Relaxed surfaces of ZrO2 (Pbca)

Miller indices refer to the conventional cell with roughly a = 10.0 Å, b = 5.2 Å, c = 5.1 Å. A slab's termination, or an adsorbate's site, needn't be the most stable one. Unless it was free, the lattice is the bulk crystal's, which may come from another functional.

A (211) slab (64 O and 32 Zr atoms), relaxed in r2SCAN+rVV10:
96
Lattice="7.3169 0 0 -0.2509 12.441 0 0 0 26.39" pbc="T T F"
O 4.177 8.811 7.574
O 3.529 1.406 7.806
O 1.391 7.539 7.783
O 2.267 11.029 7.849
O 6.321 4.573 7.977
O 5.993 11.26 8.006
O 2.588 4.809 8.077
O 0.649 1.541 8.474
O 6.049 7.053 8.51
Zr 0.602 5.911 8.58
Zr 3.961 12.112 8.575
Zr 2.517 8.912 8.682
Zr 5.773 9.182 8.683
Zr 2.529 2.855 8.782
Zr 4.519 5.667 8.831
Zr 0.584 11.856 8.753
Zr 6.413 2.822 9.065
O 0.55 9.765 9.3
O 4.411 3.581 9.388
O 5.411 0.961 9.733
O 0.775 3.88 9.678
O 3.335 7.105 9.694
O 4.261 10.229 9.694
O 2.323 12.357 9.991
O 0.645 6.571 10.48
O 7.039 11.721 10.705
O 5.256 5.475 10.759
O 6.036 8.735 10.775
O 2.677 2.493 10.875
O 2.405 9.087 10.992
O 6.315 2.858 11.165
O 2.594 4.939 11.531
Zr 0.498 9.885 11.467
Zr 4.307 3.724 11.617
Zr 2.407 6.985 11.634
Zr 6.169 0.711 11.674
Zr 4.379 9.76 11.734
Zr 0.939 3.594 11.808
Zr 2.769 0.586 11.885
Zr 6.327 6.84 11.877
O 4.245 11.805 11.964
O 0.796 1.471 12.273
O 4.383 7.612 12.352
O 4.442 1.815 12.565
O 0.74 7.989 12.589
O 7.161 5.061 12.705
O 1.53 11.24 12.652
O 6.139 10.089 12.897
O 4.46 4.501 13.493
O 1.752 3.35 13.738
O 3.438 9.529 13.685
O 6.408 0.334 13.825
O 2.542 6.601 13.801
O 6.216 6.978 14.038
O 2.737 0.678 14.117
O 6.354 2.785 14.426
Zr 0.764 1.563 14.505
Zr 4.272 7.751 14.513
Zr 2.344 10.996 14.582
Zr 4.681 1.438 14.716
Zr 6.22 4.83 14.656
Zr 0.876 7.605 14.756
Zr 6.292 10.867 14.773
Zr 2.784 4.705 14.923
O 0.688 9.652 14.859
O 4.284 11.733 15.225
O 0.878 5.503 15.398
O 0.606 12.097 15.515
O 4.563 5.855 15.615
O 5.343 9.115 15.631
O 3.56 2.87 15.685
O 2.637 8.019 15.91
O 0.959 2.233 16.399
O 5.439 1.188 16.657
O 6.338 4.361 16.696
O -0.053 7.485 16.696
O 2.507 10.71 16.712
O 6.188 11.009 17.002
O 2.732 4.825 17.09
Zr 4.186 11.768 17.325
Zr 2.698 2.735 17.637
Zr 6.08 8.923 17.559
Zr 0.753 11.736 17.608
Zr 4.826 5.409 17.707
Zr 0.765 5.678 17.708
Zr 6.638 2.479 17.815
Zr 2.68 8.679 17.81
O 2.884 0.608 17.916
O 4.55 7.537 17.88
O 0.694 9.781 18.313
O 4.606 3.33 18.384
O 4.278 10.017 18.413
O 1.015 3.562 18.541
O 0.004 0.743 18.584
O 1.891 7.051 18.607
O 6.422 5.78 18.816

A (111) slab (48 O and 24 Zr atoms), relaxed in r2SCAN+rVV10:
72
Lattice="7.3169 0 0 3.533 10.7086 0 0 0 26.7925" pbc="T T F"
O 7.985 5.125 7.574
O 5.222 3.951 8.143
Zr 2.343 5.718 8.636
Zr 6.393 5.481 8.723
O 4.348 6.509 8.819
O 2.523 3.762 9.042
O 2.767 1.27 9.133
O 6.371 1.526 9.191
O 8.139 6.965 9.193
Zr 4.409 2.689 9.397
Zr 0.97 2.491 9.68
O 3.425 8.958 9.782
O 7.115 4.133 10.126
Zr 9.807 10.572 10.428
O 7.982 9.342 10.59
O 2.587 6.034 10.699
O 6.192 6.451 10.741
Zr 6.397 10.651 10.702
O 0.862 0.721 10.804
Zr 4.268 7.424 10.787
O 4.539 1.165 10.997
O 4.446 3.901 11.017
Zr 8.188 7.322 11.186
O 1.725 2.917 11.579
O 5.424 8.984 11.683
Zr 6.175 4.661 12.03
O 9.895 8.044 12.228
Zr 2.813 4.548 12.292
O 6.439 0.116 12.521
O 6.377 2.647 12.51
O 8.18 5.434 12.464
O 4.521 5.863 12.625
O 2.764 0.52 12.701
Zr 0.766 1.524 12.906
Zr 4.723 1.455 13.125
O 7.257 7.652 13.198
O 3.593 3.056 13.594
Zr 6.127 9.253 13.668
Zr 10.084 9.185 13.886
O 8.086 10.188 14.092
O 6.329 4.846 14.167
O 2.67 5.274 14.329
O 4.473 8.061 14.283
O 4.411 10.592 14.272
Zr 8.037 6.161 14.501
O 0.955 2.664 14.565
Zr 4.675 6.048 14.763
O 5.426 1.725 15.11
O 9.125 7.791 15.214
Zr 2.662 3.387 15.606
O 6.404 6.808 15.775
O 6.311 9.543 15.795
Zr 6.582 3.285 16.005
O 9.988 9.987 15.988
Zr 4.453 0.058 16.091
O 4.658 4.257 16.051
O 8.263 4.675 16.093
O 2.868 1.366 16.203
Zr 1.043 0.137 16.364
O 3.734 6.576 16.667
O 7.425 1.751 17.011
Zr 9.88 8.218 17.112
Zr 6.44 8.02 17.395
O 2.711 3.744 17.6
O 4.479 9.183 17.602
O 8.083 9.439 17.659
O 8.327 6.946 17.75
O 6.502 4.2 17.973
Zr 4.457 5.228 18.07
Zr 8.507 4.99 18.157
O 5.627 6.757 18.65
O 2.865 5.583 19.218

A (011) slab (48 O and 24 Zr atoms), relaxed in r2SCAN+rVV10:
72
Lattice="7.3169 0 0 0 10.065 0 0 0 27.8423" pbc="T T F"
O 6.317 1.766 7.553
O 2.584 10.053 8.426
Zr 0.701 1.043 8.479
O 3.486 2.741 8.488
Zr 4.738 1.229 8.588
O 6.59 9.59 8.657
O 0.849 2.839 9.325
Zr 2.757 3.797 10.047
O 4.743 4.739 10.206
O 1.109 5.107 10.244
Zr 2.661 8.984 10.215
O 5.551 2.09 10.283
O 3.54 7.228 10.317
O 4.536 9.907 10.274
O 0.914 0.34 10.422
Zr 6.659 3.888 10.411
Zr 6.559 9.087 10.576
O 0.859 7.869 10.871
O 2.784 2.219 11.303
Zr 4.526 6.21 11.793
Zr 4.517 1.213 12.013
O 2.889 4.848 12.026
O 6.516 5.348 11.966
O 0.053 2.953 12.099
Zr 1.195 6.186 12.056
O 5.555 7.998 12.096
O 6.516 0.296 12.249
O 2.837 9.896 12.151
Zr 1.145 1.25 12.375
O 4.743 2.966 13
O 2.801 7.225 12.976
Zr 6.458 3.915 13.78
O 0.157 7.232 13.834
O 4.624 0.291 13.93
O 1.121 4.854 13.868
O 4.835 5.324 13.912
Zr 6.375 8.944 13.887
O 1.986 2.2 14.008
Zr 3.085 3.912 13.956
O 1.022 9.887 13.975
Zr 3.002 8.947 14.062
O 4.717 7.999 14.843
O 6.659 2.192 14.866
Zr 0.998 6.283 15.468
O 2.944 5.328 15.593
O 3.905 2.966 15.746
O 6.623 4.863 15.691
O 2.09 7.985 15.743
Zr 0.948 1.153 15.786
Zr 4.943 6.245 15.829
O 6.571 9.88 15.817
O 2.944 0.315 15.876
Zr 4.934 1.177 16.049
O 6.676 7.252 16.539
O 1.284 2.836 16.971
Zr 2.9 4.054 17.266
O 1.229 5.372 17.42
Zr 2.801 8.921 17.432
O 5.92 2.195 17.525
O 1.034 0.075 17.599
Zr 6.799 3.951 17.628
O 4.923 4.875 17.569
O 3.908 7.123 17.56
O 4.717 9.772 17.636
Zr 6.703 8.83 17.795
O 1.293 7.871 18.517
O 2.87 4.557 19.185
Zr 4.721 6.262 19.254
O 6.876 5.02 19.417
Zr 1.442 6.076 19.363
O 5.974 7.773 19.354
O 3.143 6.798 20.29

A (110) slab (48 O and 24 Zr atoms), relaxed in r2SCAN+rVV10:
72
Lattice="5.0844 0 0 0 11.3575 0 0 0 28.2302" pbc="T T F"
O 0.514 2.184 7.368
O 2.447 7.603 7.493
Zr 1.407 9.199 8.044
Zr 4.304 3.456 8.141
O 2.578 10.881 8.16
O 0.11 5.276 8.305
O 0.096 10.888 8.271
O 2.697 4.851 8.471
O 4.725 8.495 8.736
Zr 3.717 6.681 8.774
Zr 1.289 1.068 8.862
O 3.077 2.174 9.075
Zr 3.889 10.336 9.748
O 0.353 3.02 9.851
O 2.118 9.061 9.898
Zr 1.351 4.871 10.054
O 0.014 6.476 10.535
O 0.051 0.534 10.619
O 2.574 6.549 10.554
O 2.573 0.4 10.786
Zr 3.769 2.129 11.119
O 3.125 4.086 11.064
O 4.534 9.174 11.399
Zr 1.233 8.009 11.454
O 0.649 4.671 12.147
Zr 3.848 5.742 12.171
Zr 1.247 0.26 12.46
O 1.909 9.683 12.574
O 2.499 1.994 12.787
O 5.055 2.069 12.876
O 2.53 7.263 12.996
O 5.065 7.324 13.125
Zr 3.801 9.068 13.394
O 4.431 11.022 13.355
Zr 1.282 3.56 13.718
O 3.208 4.597 13.739
O 1.876 0.278 14.491
Zr 3.802 1.316 14.512
Zr 1.283 7.165 14.836
O 0.653 5.211 14.876
O 0.019 8.909 15.105
O 2.555 8.97 15.234
O 0.029 2.807 15.354
O 2.585 2.882 15.443
O 3.175 6.55 15.657
Zr 3.837 4.615 15.771
O 4.435 0.205 16.083
Zr 1.236 10.491 16.059
O 0.55 7.059 16.831
Zr 3.851 8.224 16.776
Zr 1.315 2.747 17.111
O 1.959 0.79 17.166
O 2.512 4.475 17.444
O 5.033 4.341 17.611
O 2.51 9.684 17.677
O 5.07 9.757 17.695
Zr 3.734 0.004 18.177
O 2.967 7.172 18.332
O 4.731 1.855 18.379
Zr 1.195 5.897 18.482
O 2.007 2.702 19.156
Zr 3.795 3.808 19.369
O 0.36 7.738 19.494
Zr 1.367 9.552 19.456
O 2.387 0.024 19.76
O 4.974 10.957 19.925
O 4.989 5.345 19.959
Zr 0.78 1.42 20.09
O 2.507 5.352 20.07
Zr 3.677 7.034 20.187
O 2.637 8.63 20.737
O 4.571 2.692 20.863
